Relaxed structures: amorphous SiO2/HfO2 with an oxide layer of 75% Cs and 25% Ca

Each slab has the added oxide between SiO2 below and HfO2 above. Learned potentials melted, quenched and relaxed it. DFT then relaxed only its middle, for up to 12 steps.

A slab (Ca2Cs6Hf24O101Si24), relaxed in r2SCAN:
157
Lattice="10.5 0 0 0 10.5 0 0 0 30" pbc="T T F"
O 1.528 5.65 5.27
O 10.086 7.745 5.37
O 4.692 8.739 5.411
O 2.846 0.21 5.519
O 0.362 1.265 5.545
O 2.357 2.89 5.472
O 7.409 8.107 5.458
O 3.949 4.829 5.895
O 2.122 8.178 5.89
O 8.904 10.155 5.939
Si 1.901 1.433 6.033
Si 2.369 4.428 6.025
Si 0.961 7.053 5.952
Si 8.849 8.543 6.091
Si 3.306 9.261 6.117
O 8.444 2.309 6.171
O 6.804 4.389 6.184
Si 5.981 8.136 6.221
Si 9.491 1.085 6.391
Si 5.364 5.053 6.665
O 5.612 6.641 6.705
Si 8.04 3.655 6.994
O 9.398 4.539 7.246
O 1.598 4.3 7.481
O 0.579 6.617 7.469
O 6.166 9.104 7.529
O 1.927 1.31 7.666
O 8.875 8.168 7.665
O 3.611 9.394 7.717
O 9.86 1.13 7.978
Si 0.256 5.11 7.984
O 5.057 4.369 8.096
O 7.438 3.297 8.471
Si 4.966 9.235 8.608
Si 0.757 1.27 8.783
Si 6.045 3.705 9.228
Si 9.06 8.368 9.233
O 4.526 7.794 9.357
O 10.459 5.222 9.541
O 5.282 10.457 9.518
O 1.084 10.497 9.677
O 0.082 8.229 9.846
O 8.423 9.766 9.775
O 0.992 2.488 9.878
O 8.219 7.171 9.955
O 5.582 2.438 10.087
O 6.273 4.942 10.261
Si 3.459 7.309 10.526
O 2.131 6.244 10.625
Si 1.141 9.228 10.617
Si 5.314 0.956 10.8
O 2.636 8.664 10.807
Si 0.613 5.652 10.955
Si 8.095 10.117 11.336
Si 1.448 2.865 11.426
O 6.748 0.463 11.52
Si 5.768 5.621 11.634
O 4.566 6.706 11.559
Si 8.414 7.116 11.561
O 4.131 0.858 11.777
O 2.969 3.301 11.782
O 0.62 4.249 11.775
O 9.926 6.482 11.832
O 9.205 0.624 11.934
O 8.223 8.649 12.121
O 0.718 9.555 12.14
O 7.196 6.243 12.235
O 0.948 1.729 12.461
O 5.241 4.458 12.611
Cs 8.139 3.208 12.723
Si 0.06 0.392 12.851
Si 3.695 3.981 13.098
O 2.859 5.222 13.693
O 10.331 0.211 14.376
Cs 3.646 0.299 14.422
O 4.016 3.181 14.473
Cs 1.025 7.569 14.612
O 3.877 6.974 15.538
Cs 7.096 6.976 15.579
Hf 3.717 5.01 15.671
Cs 0.525 2.737 15.932
O 5.432 4.705 16.693
O 5.436 9.222 16.73
O 2.247 9.479 16.782
O 8.613 4.276 16.905
O 2.327 4.814 16.949
Ca 6.91 2.94 16.975
Hf 3.824 8.282 17.06
Cs 9.182 9.826 17.2
O 7.328 1.231 18.323
O 0.488 1.137 18.415
O 4.017 6.675 18.42
O 3.647 1.307 18.463
O 7.317 6.385 18.506
O 0.352 3.784 18.584
O 0.204 6.275 18.606
Hf 2.07 10.461 18.619
Hf 9.078 4.875 18.727
Hf 5.551 5.218 18.709
Ca 5.549 10.409 18.719
Hf 1.958 4.933 18.984
O 3.677 9.143 18.988
O 6.81 3.752 19.085
O 3.966 4.079 19.214
O 1.211 8.99 19.622
O 8.949 8.582 19.767
Hf 7.492 2.065 20.131
Hf 0.251 2.253 20.084
Hf 3.663 2.311 20.185
O 9.039 3.422 20.16
Hf 0.132 7.538 20.179
Hf 7.412 7.498 20.209
Hf 4.029 7.65 20.243
O 5.81 8.681 20.215
O 1.928 3.478 20.435
O 2.146 6.387 20.533
O 2.104 0.942 20.606
O 5.537 1.341 20.6
O 5.512 6.148 20.608
O 9.116 0.967 20.681
O 8.991 6.117 20.669
O 0.311 2.142 22.299
O 3.812 2.141 22.301
O 7.314 2.143 22.3
O 0.314 7.39 22.298
O 3.813 7.391 22.296
O 7.313 7.393 22.298
O 0.317 4.864 22.495
O 3.815 4.864 22.495
O 7.315 4.866 22.494
O 0.319 10.116 22.496
O 3.815 10.114 22.496
O 7.315 10.116 22.495
Hf 2.068 0.729 22.786
Hf 5.565 0.73 22.785
Hf 9.067 0.729 22.783
Hf 2.066 5.979 22.783
Hf 5.565 5.979 22.782
Hf 9.066 5.979 22.781
Hf 0.316 3.393 23.884
Hf 3.815 3.394 23.885
Hf 7.316 3.394 23.884
Hf 0.317 8.643 23.883
Hf 3.815 8.642 23.883
Hf 7.314 8.643 23.883
O 2.063 2.101 24.255
O 5.565 2.101 24.255
O 9.066 2.097 24.256
O 2.066 4.542 24.312
O 5.566 4.541 24.31
O 9.066 4.539 24.306
O 5.564 7.35 24.253
O 9.064 7.347 24.253
O 2.067 7.35 24.252
O 2.066 9.791 24.314
O 5.565 9.79 24.311
O 9.066 9.787 24.306

A slab (Ca2Cs6Hf24O101Si24), relaxed in r2SCAN:
157
Lattice="10.5 0 0 0 10.5 0 0 0 30" pbc="T T F"
O 2.196 9.582 5.202
O 3.457 1.497 5.341
O 4.907 9.695 5.36
O 2.229 6.995 5.487
O 3.56 4.339 5.584
O 10.252 8.343 5.717
Si 3.481 10.419 5.772
Si 1.383 8.343 5.921
O 7.583 8.795 5.972
Si 3.714 2.834 6.271
Si 2.72 5.62 6.251
Si 6.082 9.27 6.437
O 10.402 2.577 6.482
O 9.355 0.16 6.557
O 1.267 4.969 6.571
Si 9.071 9.065 6.628
O 5.261 2.635 6.791
Si 0.986 3.529 7.245
O 6.335 0.138 7.252
Si 9.438 1.567 7.338
O 5.471 8.047 7.301
O 2.467 2.821 7.368
O 3.37 10.364 7.412
O 7.912 2.169 7.491
O 3.667 6.087 7.497
O 1.453 8.596 7.527
Si 6.341 1.71 7.607
O 9.073 8.654 8.216
Si 4.519 7.212 8.309
Si 2.511 9.425 8.43
O 0.241 3.894 8.619
O 10.253 1.353 8.732
O 9.43 6.233 8.957
O 3.45 8.221 9.02
O 6.083 2.144 9.16
O 8.184 3.931 9.438
Si 9.594 4.705 9.434
O 5.278 6.451 9.442
O 1.777 10.327 9.544
Si 9.245 7.726 9.593
Si 0.576 0.816 9.981
Si 6.967 3.1 10.177
Cs 3.343 4.363 10.277
O 0.184 7.918 10.466
O 8.086 7.767 10.667
O 9.971 0.12 10.935
O 1.255 1.996 10.89
O 10.18 4.681 10.939
O 6.082 4.085 11.013
Ca 6.489 6.298 11.132
O 7.712 2.019 11.188
Si 0.643 7.855 12.015
O 2.231 8.095 12.171
Si 9.825 0.026 12.527
Si 1.427 2.155 12.508
Si 10.405 4.857 12.497
Si 7.197 1.568 12.633
O 5.659 1.078 12.685
O 0.356 6.405 12.764
O 2.952 1.783 12.899
O 0.995 3.69 12.925
O 10.299 9.005 12.907
O 8.307 0.368 13.074
O 0.367 1.104 13.209
O 3.916 9.786 13.218
O 9.021 4.715 13.313
O 4.58 7.217 13.256
Si 3.273 8.285 13.44
Si 4.226 0.854 13.489
O 6.479 5.394 13.451
O 7.332 2.77 13.735
Si 7.615 4.347 14.054
O 3.931 4.767 14.249
Si 5.017 5.901 14.197
Cs 8.115 7.812 14.4
O 2.607 8.148 14.862
O 4.398 1.226 15.026
O 7.758 4.572 15.628
O 5.565 6.382 15.641
Ca 3.837 3.261 15.843
Cs 4.998 9.114 16.28
Cs 7.543 1.443 16.366
Cs 1.167 6.106 16.387
Cs 1.517 0.037 16.52
O 1.871 3.122 16.926
Hf 6.67 5.545 17.192
O 5.561 3.621 17.329
O 7.951 7.238 17.303
O 5.402 6.472 18.448
O 9.975 9.835 18.615
Hf 1.786 3.167 18.816
O 7.563 4.672 18.889
Hf 8.65 8.34 18.868
O 6.905 9.661 18.902
O 3.513 4.325 18.979
O 0.086 4.41 19.006
O 3.921 9.328 18.966
O 3.308 1.734 19.132
O 7.188 2.09 19.089
Hf 5.125 2.963 19.208
O 0.23 1.881 19.285
Hf 8.945 3.12 19.585
O 9.917 7.069 19.599
Hf 5.489 8.181 19.55
O 2.021 6.71 20.248
O 7.366 7.434 20.171
Hf 3.65 0.142 20.419
Hf 10.387 0.193 20.41
Hf 7.09 0.484 20.514
O 5.293 1.451 20.604
Hf 3.522 5.551 20.582
Hf 6.924 5.61 20.597
Hf 0.332 5.702 20.562
O 8.829 1.604 20.907
O 5.378 4.192 20.865
O 1.758 10.036 20.897
O 1.865 4.198 21.043
O 5.091 6.775 20.975
O 8.759 9.547 20.955
O 8.802 4.486 21.067
O 5.37 9.535 21.095
O 0.056 0.225 22.667
O 3.552 0.224 22.666
O 7.054 0.225 22.669
O 0.056 5.477 22.685
O 3.555 5.476 22.686
O 7.057 5.478 22.685
O 0.057 2.954 22.876
O 3.56 2.951 22.875
O 7.059 2.953 22.877
O 0.056 8.199 22.868
O 3.557 8.199 22.87
O 7.057 8.199 22.869
Hf 1.809 4.068 23.171
Hf 5.308 4.068 23.172
Hf 8.807 4.069 23.171
Hf 1.807 9.316 23.151
Hf 5.307 9.316 23.151
Hf 8.807 9.315 23.152
Hf 0.058 1.479 24.255
Hf 3.558 1.477 24.254
Hf 7.059 1.479 24.256
Hf 0.057 6.735 24.264
Hf 3.556 6.736 24.265
Hf 7.056 6.735 24.266
O 1.808 0.19 24.62
O 5.306 0.19 24.618
O 8.81 0.188 24.619
O 1.805 5.443 24.64
O 5.307 5.444 24.64
O 8.805 5.443 24.64
O 1.808 2.629 24.691
O 5.31 2.628 24.694
O 8.808 2.628 24.693
O 1.806 7.885 24.685
O 5.306 7.886 24.687
O 8.806 7.885 24.686

A slab (Ca2Cs6Hf24O101Si24), relaxed in r2SCAN:
157
Lattice="10.5 0 0 0 10.5 0 0 0 30" pbc="T T F"
O 2.8 1.732 5.163
O 3.78 4.45 5.257
O 2.109 9.531 5.396
O 5.702 6.305 5.511
O 2.849 6.98 5.588
Si 3.501 2.99 5.946
Si 4.111 5.93 5.907
O 8.087 7.658 5.982
Si 2.239 0.499 6.094
Si 1.842 8.138 6.237
O 0.204 7.961 6.294
O 4.866 2.257 6.436
O 8.111 5.045 6.384
Si 7.133 6.383 6.384
O 0.777 1.049 6.521
O 9.102 10.183 6.499
O 8.94 2.442 6.809
Si 9.228 8.556 6.751
Si 9.775 1.052 7.108
O 2.535 3.349 7.21
O 3.264 0.193 7.375
Si 8.142 3.76 7.409
O 4.159 5.885 7.531
O 6.579 3.515 7.687
O 2.259 8.384 7.806
Si 5.511 2.351 7.91
O 6.653 6.576 7.926
O 4.837 8.443 7.94
O 8.918 8.432 8.342
Si 3.508 9.333 8.269
Si 5.133 6.892 8.374
O 6.283 1.079 8.556
O 9.939 0.973 8.728
Si 2.794 3.078 8.779
O 8.663 4.085 8.92
O 4.367 2.756 8.979
O 2.017 1.707 9.082
Si 0.595 1.42 9.783
O 3.378 9.741 9.809
O 2.265 4.115 9.9
O 4.944 6.469 9.922
Si 8.636 8.652 9.935
Si 6.94 0.92 10.122
O 7.904 10.085 10.12
O 0.812 6.015 10.304
Si 8.057 3.824 10.36
O 10.173 8.512 10.415
O 7.926 2.22 10.504
O 0.249 2.815 10.551
O 6.677 4.565 10.619
O 0.952 0.178 10.735
Si 0.856 4.366 10.762
O 7.896 7.605 10.995
O 9.247 4.665 11.133
Si 5.391 5.434 11.142
Si 0.675 7.455 11.072
Si 2.397 9.93 11.112
O 5.819 0.924 11.214
O 1.974 8.35 11.452
Ca 4.148 2.174 11.602
O 4.322 4.452 11.754
O 3.024 0.307 12.253
O 5.962 6.448 12.313
O 0.693 4.578 12.444
Si 9.796 5.513 12.433
O 10.467 7.005 12.482
Si 7.434 7.088 12.514
O 8.366 5.81 13.125
Cs 10.076 10.17 13.386
O 7.453 8.229 13.633
Cs 3.24 6.649 13.825
Cs 6.671 1.633 15.04
Si 7.531 8.216 15.359
O 2.766 4.747 15.695
O 8.224 9.663 15.67
O 8.312 6.97 15.924
O 5.959 8.3 15.896
O 0.785 10.364 16.055
Cs 9.922 4.478 16.235
Cs 5.991 5.199 16.261
Ca 2.712 0.945 16.518
O 4.855 0.498 16.849
O 8.707 1.641 17.001
Hf 9.617 10.362 17.026
O 4.24 2.975 17.136
Si 2.922 3.966 17.066
O 1.715 2.844 17.288
Cs 1.6 7.429 17.517
Hf 5.525 9.315 17.611
O 2.967 4.978 18.343
O 9.498 8.845 18.374
O 6.647 0.425 18.65
O 6.683 3.056 18.597
O 3.901 9.009 18.646
Hf 5.021 1.877 18.713
O 6.963 5.764 18.733
O 3.001 1.059 18.844
O 9.948 6.011 18.752
O 10.249 0.707 18.861
O 10.072 3.275 18.86
O 6.617 8.403 19.035
Hf 8.413 2.107 19.052
Hf 1.234 2.121 19.194
Hf 8.358 7.157 19.173
O 4.652 3.375 20.071
O 1.453 8.801 20.062
Hf 6.532 4.569 20.219
Hf 3.04 10.009 20.235
Hf 10.176 4.779 20.303
Hf 10.237 9.706 20.306
Hf 3.161 4.904 20.358
Hf 6.903 9.858 20.413
O 1.564 3.509 20.473
O 8.299 3.52 20.519
O 4.971 0.416 20.654
O 8.391 0.737 20.688
O 8.538 8.627 20.716
O 1.377 0.731 20.812
O 4.901 5.891 20.809
O 1.432 5.963 20.809
O 8.441 6.003 20.848
O 3.169 4.773 22.445
O 6.669 4.772 22.447
O 10.168 4.774 22.449
O 3.169 10.021 22.446
O 6.668 10.022 22.447
O 10.167 10.023 22.445
O 3.169 2.049 22.641
O 6.669 2.05 22.643
O 10.168 2.05 22.642
O 3.169 7.3 22.643
O 6.67 7.299 22.643
O 10.17 7.301 22.639
Hf 1.418 0.937 22.928
Hf 4.919 0.936 22.93
Hf 8.418 0.938 22.93
Hf 1.418 6.187 22.931
Hf 4.919 6.187 22.931
Hf 8.419 6.187 22.93
Hf 3.169 3.523 24.029
Hf 6.669 3.524 24.031
Hf 10.169 3.523 24.031
Hf 3.169 8.773 24.03
Hf 6.67 8.772 24.03
Hf 10.169 8.772 24.029
O 1.422 4.817 24.403
O 4.915 4.817 24.404
O 8.416 4.819 24.405
O 1.417 10.067 24.401
O 4.918 10.067 24.403
O 8.418 10.067 24.403
O 1.418 2.376 24.453
O 4.919 2.377 24.455
O 8.419 2.378 24.455
O 1.418 7.627 24.455
O 4.92 7.627 24.455
O 8.421 7.626 24.455

A slab (Ca2Cs6Hf24O101Si24), relaxed in r2SCAN:
157
Lattice="10.5 0 0 0 10.5 0 0 0 30" pbc="T T F"
O 2.996 5.014 5.015
O 5.366 3.873 5.416
O 5.246 6.572 5.356
Si 4.455 5.193 5.718
O 0.257 4.085 5.98
O 7.318 8.254 5.951
Si 1.819 4.564 6.083
O 7.016 1.911 6.155
O 10.146 8.079 6.305
Si 5.887 7.631 6.441
O 3.101 0.407 6.536
O 2.465 3.141 6.604
Si 5.922 2.995 6.676
O 1.563 6.036 6.746
O 4.772 8.794 6.694
Si 8.675 8.676 6.788
O 8.685 10.321 6.837
O 2.119 8.527 7.122
Si 8.118 1.306 7.189
Si 0.922 7.451 7.185
Si 3.167 1.871 7.284
O 9.255 2.443 7.3
Si 3.418 9.474 7.269
O 4.739 2.2 7.432
Si 10.026 3.853 7.433
O 4.248 5.209 7.376
O 6.521 4.073 7.767
O 9.201 5.213 7.833
O 6.17 6.789 7.814
O 8.483 7.932 8.214
Si 5.619 5.339 8.286
O 7.323 1.287 8.603
O 0.644 3.569 8.587
O 2.486 1.594 8.74
Si 9.276 6.598 8.732
O 0.328 7.123 8.679
O 3.622 9.763 8.872
O 9.541 0.374 9.656
Si 2.817 0.394 9.757
Si 7.907 0.411 9.868
O 5.427 5.38 9.863
Si 1.118 4.075 10.14
O 7.477 9.348 10.147
O 1.975 5.368 10.166
O 8.592 6.654 10.207
O 1.491 10.223 10.467
O 3.772 0.993 10.904
O 10.121 4.21 10.888
Si 8.319 8.135 10.915
Si 10.42 10.232 10.864
O 1.992 2.917 11.047
O 7.398 3.991 10.952
Cs 3.345 7.435 11.034
Si 5.889 4.547 11.195
O 9.837 8.739 11.156
O 7.628 1.189 11.259
O 4.726 3.44 11.369
Si 3.455 2.452 11.604
Si 8.795 4.202 11.793
O 10.05 0.596 12.21
O 7.503 7.781 12.251
O 5.945 5.625 12.406
Si 8.626 1.363 12.525
O 8.941 2.913 12.793
O 8.57 5.463 12.79
O 3.452 2.12 13.193
Si 7.235 6.402 13.151
O 7.939 0.777 13.857
O 5.298 0.316 14.368
Si 4.397 1.752 14.476
O 5.87 2.592 14.522
O 7.001 6.699 14.662
Si 6.678 1.153 14.824
Cs 0.686 1.214 15.146
Cs 10.396 5.881 15.2
Cs 4.458 8.346 15.627
O 3.53 1.823 15.778
O 7.176 0.979 16.314
O 1.826 4.446 16.533
Cs 4.801 4.569 16.793
O 2.056 9.544 16.87
Cs 8.274 8.178 17.099
O 9.567 4.67 17.849
Ca 3.059 1.387 17.893
O 0.537 1.968 17.908
O 5.725 9.624 18.001
Hf 0.918 3.888 18.08
Hf 6.712 0.969 18.324
O 5.191 2.154 18.461
O 0.359 7.391 18.583
Hf 1.776 8.786 18.573
O 8.072 2.433 19.013
O 3.509 7.539 19.152
O 8.46 10.382 19.159
O 2.564 3.353 19.339
Hf 8.601 4.31 19.536
O 8.442 6.528 19.47
O 3.217 10.217 19.47
O 0.687 10.218 19.55
Hf 9.964 1.352 19.653
Hf 4.925 9.148 19.741
O 10.366 3.449 20.088
O 6.62 4.779 20.326
O 6.059 0.331 20.359
Hf 10.277 6.995 20.454
Ca 5.096 2.973 20.614
O 6.477 8.224 20.645
O 1.246 5.56 20.682
Hf 2.9 6.774 21
O 1.395 8.217 20.951
Hf 7.788 10.011 21.023
Hf 1.784 3.5 21.122
Hf 7.3 6.462 21.107
O 0.988 1.603 21.178
Hf 2.13 10.496 21.154
O 8.917 1.124 21.458
O 3.542 1.49 21.548
O 3.635 4.877 21.498
O 9.077 5.327 21.456
O 8.994 8.319 21.487
O 3.881 8.513 21.568
O 7.721 6.693 23.15
O 2.457 3.183 23.163
O 7.708 3.182 23.155
O 2.47 6.693 23.159
O 2.456 10.204 23.164
O 7.707 10.204 23.154
O 4.996 6.692 23.347
O 4.986 3.188 23.359
O 10.237 3.188 23.36
O 10.248 6.691 23.35
O 4.985 10.195 23.359
O 10.237 10.195 23.36
Hf 9.121 1.441 23.643
Hf 3.881 4.941 23.641
Hf 9.133 4.939 23.637
Hf 3.881 8.442 23.643
Hf 9.133 8.442 23.635
Hf 3.869 1.442 23.65
Hf 1.212 3.188 24.75
Hf 6.464 3.188 24.743
Hf 1.219 6.69 24.744
Hf 6.471 6.691 24.735
Hf 6.464 10.193 24.742
Hf 1.211 10.192 24.751
O 2.507 1.444 25.132
O 7.758 1.442 25.123
O 2.515 4.94 25.114
O 7.765 4.94 25.105
O 2.515 8.444 25.115
O 7.766 8.444 25.104
O 0.063 1.441 25.173
O 5.316 1.442 25.172
O 0.074 4.944 25.168
O 5.325 4.946 25.163
O 0.073 8.438 25.166
O 5.327 8.439 25.165

A slab (Ca2Cs6Hf24O101Si24), relaxed in r2SCAN:
157
Lattice="10.5 0 0 0 10.5 0 0 0 30" pbc="T T F"
O 10.183 8.895 5.158
O 0.717 1.18 5.381
O 9.416 6.224 5.429
O 10.373 3.712 5.507
O 7.665 4.291 5.778
O 4.187 0.811 5.876
O 5.076 3.48 5.921
Si 9.2 7.764 5.924
Si 0.645 10.102 5.853
O 7.568 8.087 5.977
O 2.205 9.547 6.009
O 2.51 2.918 6.058
Si 9.216 4.729 6.082
Si 0.905 2.618 6.183
O 4.89 8.663 6.331
Si 3.995 2.358 6.45
Si 6.223 4.49 6.526
O 5.842 6.102 6.488
Si 3.746 9.859 6.549
Si 6.169 7.696 6.786
O 10.27 10.38 7.186
O 9.73 7.758 7.458
O 9.373 4.705 7.713
O 0.59 2.769 7.803
O 4.166 2.169 8.07
O 6.368 3.982 8.054
Si 9.988 9.17 8.2
O 3.679 10.112 8.169
O 8.307 1.73 8.323
O 6.127 0.39 8.351
O 6.428 7.874 8.41
Si 10.389 3.931 8.725
Si 4.596 0.791 8.832
O 0.977 9.071 8.82
O 8.571 9.499 8.877
Si 7.652 0.34 8.963
O 0.824 5.044 9.382
Si 6.337 4.325 9.623
Si 8.461 2.339 9.845
Si 6.117 7.431 9.914
O 9.915 3.004 10.005
O 6.573 5.87 10.029
O 7.567 3.573 10.34
O 5.066 3.656 10.335
O 4.375 1.068 10.37
Si 1.186 8.697 10.443
O 7.91 0.943 10.513
O 1.721 7.163 10.509
O 4.613 7.416 10.546
Si 0.882 5.806 10.814
O 6.909 8.523 10.82
O 10.253 8.732 11.232
Si 4.642 2.394 11.269
O 2.165 9.669 11.299
O 9.899 6.188 11.389
O 1.648 4.864 11.856
O 3.316 2.921 12
Si 4.416 7.034 12.132
O 5.775 1.925 12.326
O 4.197 5.452 12.356
Si 9.895 7.565 12.38
Si 6.959 8.564 12.456
Si 2.962 4.388 12.682
O 4.225 10.32 12.735
Si 2.865 9.451 12.785
O 5.824 7.442 12.892
O 3.261 7.864 12.851
O 8.35 7.883 12.884
O 6.72 10.011 13.131
Cs 7.287 4.73 13.243
Cs 0.603 1.899 13.287
Si 5.489 0.632 13.368
O 0.323 7.357 13.601
O 2.028 9.825 14.077
O 2.725 4.175 14.203
O 5.295 1.257 14.788
O 1.953 1.695 15.733
Ca 3.774 2.88 15.775
Cs 2.267 6.536 15.76
Hf 2.216 10.367 16.067
Cs 9.351 7.662 16.222
Cs 7.737 1.611 16.492
Cs 5.656 7.511 16.456
O 4.423 4.639 16.813
O 0.678 9.659 16.98
O 3.804 9.657 17.018
O 7.555 9.356 17.303
O 2.532 3.341 18.607
O 2.354 0.754 18.702
O 6.076 3.165 18.671
O 9.175 3.302 18.691
Hf 4.18 4.503 18.743
O 9.086 5.921 18.727
O 2.632 5.994 18.677
O 9.357 0.696 18.812
O 6.016 5.797 18.827
Ca 0.633 4.578 18.899
O 5.867 0.323 18.977
Hf 3.964 9.972 19.04
Hf 0.616 10.093 18.997
Hf 7.811 9.832 19.127
Hf 7.615 4.419 19.244
O 9.734 8.673 19.344
O 2.098 8.842 19.608
O 4.5 8.181 19.74
Hf 2.416 2.131 20.295
Hf 9.263 7.039 20.336
Hf 2.544 7.052 20.31
O 7.438 8.221 20.268
Hf 5.896 1.903 20.353
Hf 9.414 2.053 20.378
Hf 5.89 6.957 20.428
O 4.23 3.112 20.465
O 0.652 3.128 20.555
O 0.659 6.227 20.704
O 0.617 0.594 20.809
O 4.05 0.585 20.809
O 7.617 3.117 20.755
O 7.678 0.611 20.856
O 4.154 5.834 20.861
O 7.653 5.754 20.892
O 2.39 1.78 22.504
O 5.889 1.778 22.505
O 9.396 1.782 22.506
O 2.389 7.03 22.503
O 5.893 7.026 22.5
O 9.4 7.032 22.504
O 2.387 4.502 22.701
O 5.889 4.5 22.698
O 9.39 4.503 22.697
O 5.89 9.75 22.698
O 2.391 9.753 22.704
O 9.392 9.753 22.703
Hf 0.641 0.368 22.99
Hf 4.139 0.366 22.989
Hf 7.639 0.364 22.99
Hf 0.639 5.619 22.987
Hf 4.137 5.614 22.983
Hf 7.638 5.615 22.985
Hf 2.386 3.03 24.09
Hf 5.887 3.028 24.089
Hf 9.39 3.031 24.09
Hf 2.39 8.278 24.09
Hf 5.89 8.276 24.087
Hf 9.393 8.28 24.091
O 0.64 1.738 24.463
O 4.138 1.733 24.462
O 7.636 1.733 24.461
O 0.636 4.18 24.516
O 4.138 4.174 24.511
O 7.638 4.176 24.512
O 0.64 6.986 24.463
O 4.141 6.981 24.456
O 7.641 6.983 24.456
O 0.642 9.428 24.52
O 4.142 9.423 24.514
O 7.638 9.425 24.515

A slab (Ca2Cs6Hf24O101Si24), relaxed in r2SCAN:
157
Lattice="10.5 0 0 0 10.5 0 0 0 30" pbc="T T F"
O 1.71 0.561 5.184
O 2.025 3.406 5.311
O 8.828 3.955 5.623
O 2.77 6.049 5.574
O 9.518 6.581 5.564
O 4.935 7.755 5.687
O 2.35 8.626 5.692
O 10.242 9.147 5.658
Si 1.447 2 5.905
O 10.325 1.927 6.028
Si 1.227 9.735 6.027
O 7.623 1.511 6.133
Si 3.375 7.465 6.142
O 7.717 8.217 6.238
Si 2.111 4.739 6.288
Si 9.323 7.994 6.346
Si 8.882 2.516 6.4
Si 9.522 5.212 6.406
Si 6.15 8.318 6.658
O 0.576 4.932 6.786
O 5.924 9.937 6.751
Si 6.875 0.625 7.299
O 2.175 1.933 7.362
O 3.033 4.495 7.583
O 1.116 10.161 7.617
O 8.635 5.38 7.774
O 3.365 7.484 7.768
O 9.944 7.774 7.852
O 8.842 2.826 7.997
O 5.944 7.46 8.038
O 8.086 10.448 8.144
O 5.98 1.523 8.291
Si 1.67 0.915 8.514
Si 8.258 4.146 8.749
Si 4.543 7.228 8.857
O 6.67 3.954 8.972
Si 3.565 4.555 9.112
O 4.692 5.691 9.253
O 0.303 1.226 9.385
Si 5.835 2.667 9.41
O 4.306 3.167 9.521
Si 9.941 7.8 9.456
O 2.804 0.637 9.585
Si 7.813 9.717 9.613
O 8.372 8.218 9.805
O 0.086 6.457 10.047
O 0.211 9.098 10.049
O 2.429 5.182 10.056
O 6.304 9.89 10.115
O 4.45 8.1 10.2
O 8.655 4.364 10.301
Si 0.054 0.119 10.54
O 8.755 0.208 10.709
O 6.614 2.08 10.726
Si 1.09 5.428 10.89
O 0.503 3.904 10.969
Si 5.097 9.276 11.114
Si 2.766 0.859 11.243
Si 7.744 1.375 11.629
Si 9.518 3.836 11.574
O 3.894 10.211 11.599
O 1.165 0.332 11.678
O 3.048 2.242 11.843
O 8.966 2.358 11.981
O 1.227 6.003 12.378
O 5.887 8.81 12.428
O 7.11 0.63 12.841
O 9.471 4.736 12.891
Cs 6.785 6.061 13.056
Si 0.128 5.762 13.663
Si 6.432 9.815 13.713
O 9.797 7.092 13.912
O 7.733 9.086 14.271
Cs 2.939 3.069 14.43
Cs 2.342 9.454 14.538
O 5.281 10.281 14.643
O 0.875 5.055 14.858
Cs 9.113 1.343 15.488
Hf 8.84 7.953 15.59
O 7.368 6.436 15.736
O 10.492 8.978 16.135
O 2.016 1.143 16.257
O 9.731 6.604 16.954
Ca 0.86 4.988 17.201
O 7.961 3.736 17.29
Cs 4.947 8.538 17.284
O 7.993 8.754 17.295
Cs 5.142 2.544 17.365
O 0.169 2.83 17.446
Hf 7.879 5.679 17.485
Hf 1.261 1.092 17.981
Hf 0.394 8.192 17.97
O 1.705 9.59 18.35
O 1.673 6.728 18.488
O 9.658 0.44 18.742
O 6.339 5.921 18.671
Hf 9.248 3.21 18.839
O 6.469 0.398 18.862
O 9.445 5.176 19.041
Hf 7.943 9.573 19.095
O 2.833 1.397 19.167
O 2.706 4.2 19.497
O 9.681 8.142 19.612
O 4.055 7.559 19.999
O 0.325 2.608 20.073
O 6.873 8.272 20.065
O 8.062 2.433 20.213
O 5.033 2.821 20.231
Hf 2.743 6.03 20.266
Ca 2.92 9.617 20.338
Hf 5.962 6.614 20.521
Hf 6.277 1.338 20.636
Hf 3.16 2.611 20.623
Hf 9.606 6.445 20.657
Hf 9.849 1.048 20.755
O 8.026 0.046 21.113
O 0.911 5.727 21.137
O 0.966 0.029 21.175
O 4.538 0.36 21.183
O 4.443 5.336 21.195
O 7.852 5.71 21.153
O 2.716 1.489 22.784
O 6.216 1.497 22.789
O 9.71 1.493 22.778
O 2.725 6.738 22.779
O 6.231 6.745 22.783
O 9.715 6.739 22.774
O 2.721 4.211 22.98
O 6.22 4.217 22.986
O 9.72 4.211 22.976
O 2.723 9.463 22.971
O 6.221 9.466 22.979
O 9.718 9.466 22.968
Hf 0.969 0.078 23.257
Hf 4.471 0.081 23.27
Hf 7.969 0.085 23.263
Hf 0.97 5.324 23.261
Hf 4.471 5.329 23.268
Hf 7.973 5.332 23.265
Hf 2.717 2.74 24.372
Hf 6.218 2.747 24.376
Hf 9.716 2.741 24.368
Hf 2.723 7.992 24.362
Hf 6.226 7.994 24.368
Hf 9.721 7.993 24.358
O 0.961 1.444 24.733
O 4.464 1.447 24.745
O 7.969 1.451 24.741
O 0.971 6.696 24.727
O 4.476 6.697 24.738
O 7.981 6.701 24.74
O 0.968 3.887 24.795
O 4.465 3.89 24.8
O 7.97 3.895 24.797
O 0.972 9.138 24.782
O 4.471 9.138 24.792
O 7.974 9.144 24.79
